Relaxed surfaces of Nb2PdAl3 (P63/mmc)

Miller indices refer to the conventional cell with roughly a = 5.2 Å, c = 8.0 Å. A slab's termination, or an adsorbate's site, needn't be the most stable one. Unless it was free, the lattice is the bulk crystal's, which may come from another functional.

A (10-10) slab (12 Al, 8 Nb and 4 Pd atoms), relaxed in r2SCAN:
24
Lattice="5.2132 0 0 0 7.9525 0 0 0 22.381" pbc="T T F"
Al 2.607 5.964 7.307
Nb 0 4.618 7.748
Nb 0 7.311 7.748
Al 1.215 1.988 8.113
Al 3.998 1.988 8.113
Pd 2.607 0.031 8.823
Pd 2.607 3.946 8.823
Al 1.304 5.964 9.782
Al 3.909 5.964 9.782
Nb 0 0.532 10.428
Al 2.607 1.988 10.403
Nb 0 3.444 10.428
Nb 2.607 4.509 11.953
Al 0 5.964 11.978
Nb 2.607 7.42 11.953
Al 1.302 1.988 12.599
Al 3.911 1.988 12.599
Pd 0 4.007 13.558
Pd 0 7.922 13.558
Al 1.391 5.964 14.268
Al 3.822 5.964 14.268
Nb 2.607 0.641 14.633
Nb 2.607 3.335 14.633
Al 0 1.988 15.074

A (10-10) slab with S added as an adsorbate (24 Al, 16 Nb, 8 Pd and 1 S atoms), relaxed in r2SCAN with the first 24 atoms held:
49
Lattice="5.2132 7.9525 0 -5.2132 7.9525 0 0 0 22.381" pbc="T T F"
Al -2.607 5.964 6.057
Al 2.607 5.964 6.057
Nb 0 4.618 6.498
Nb 0 7.311 6.498
Nb 0 12.57 6.498
Nb 0 15.263 6.498
Al -1.215 1.988 6.863
Al 1.215 1.988 6.863
Al -1.215 9.941 6.863
Al 1.215 9.941 6.863
Pd -2.607 7.983 7.573
Pd 2.607 7.983 7.573
Pd -2.607 11.898 7.573
Pd 2.607 11.898 7.573
Al -3.909 5.964 8.532
Al -1.304 5.964 8.532
Al 1.304 5.964 8.532
Al 3.909 5.964 8.532
Nb 0 0.532 9.178
Nb 0 3.444 9.178
Nb 0 8.485 9.178
Al -2.607 9.941 9.153
Al 2.607 9.941 9.153
Nb 0 11.396 9.178
Nb -2.605 4.513 10.688
Nb 2.598 4.533 10.685
Al 0 5.981 10.723
Nb -2.615 7.396 10.685
Nb 2.608 7.415 10.688
Al 0 13.9 10.723
Al 1.3 9.941 11.345
Al 3.907 9.941 11.34
Al 1.303 1.988 11.373
Al -1.318 9.941 11.402
Pd -0.001 4.016 12.297
Pd -0.003 7.948 12.315
Pd -0.003 11.934 12.315
Pd -0.001 15.865 12.297
Al -3.826 5.959 13.012
Al -1.403 5.968 12.999
Al 1.387 5.969 13.012
Al 3.81 5.961 12.999
Nb -2.603 8.543 13.439
Nb 2.601 8.579 13.381
Nb -2.603 11.338 13.439
Nb 2.601 11.302 13.381
Al -0.085 1.988 13.776
Al 0.09 9.941 13.907
S -1.739 9.941 15.309

A (10-10) slab with S added as an adsorbate (24 Al, 16 Nb, 8 Pd and 1 S atoms), relaxed in r2SCAN with the first 24 atoms held:
49
Lattice="5.2132 7.9525 0 -5.2132 7.9525 0 0 0 22.381" pbc="T T F"
Al -2.607 5.964 6.057
Al 2.607 5.964 6.057
Nb 0 4.618 6.498
Nb 0 7.311 6.498
Nb 0 12.57 6.498
Nb 0 15.263 6.498
Al -1.215 1.988 6.863
Al 1.215 1.988 6.863
Al -1.215 9.941 6.863
Al 1.215 9.941 6.863
Pd -2.607 7.983 7.573
Pd 2.607 7.983 7.573
Pd -2.607 11.898 7.573
Pd 2.607 11.898 7.573
Al -3.909 5.964 8.532
Al -1.304 5.964 8.532
Al 1.304 5.964 8.532
Al 3.909 5.964 8.532
Nb 0 0.532 9.178
Nb 0 3.444 9.178
Nb 0 8.485 9.178
Al -2.607 9.941 9.153
Al 2.607 9.941 9.153
Nb 0 11.396 9.178
Nb -2.607 4.514 10.683
Nb 2.607 4.538 10.678
Al 0 5.964 10.724
Nb -2.607 7.388 10.678
Nb 2.607 7.412 10.683
Al 0 13.917 10.724
Al 1.308 9.94 11.346
Al 3.905 9.94 11.346
Al -3.908 9.939 11.39
Al -1.306 9.939 11.39
Pd 0.009 3.998 12.316
Pd -0.009 7.93 12.316
Pd -0.009 11.95 12.316
Pd 0.009 15.882 12.316
Al -3.814 5.956 13.004
Al -1.399 5.956 13.004
Al 1.399 5.972 13.003
Al 3.814 5.972 13.003
Nb -2.607 8.52 13.411
Nb 2.607 8.584 13.401
Nb 2.607 11.296 13.401
Nb -2.607 11.36 13.41
Al -0.12 1.987 13.834
Al 0.12 9.939 13.834
S -2.607 9.94 15.353
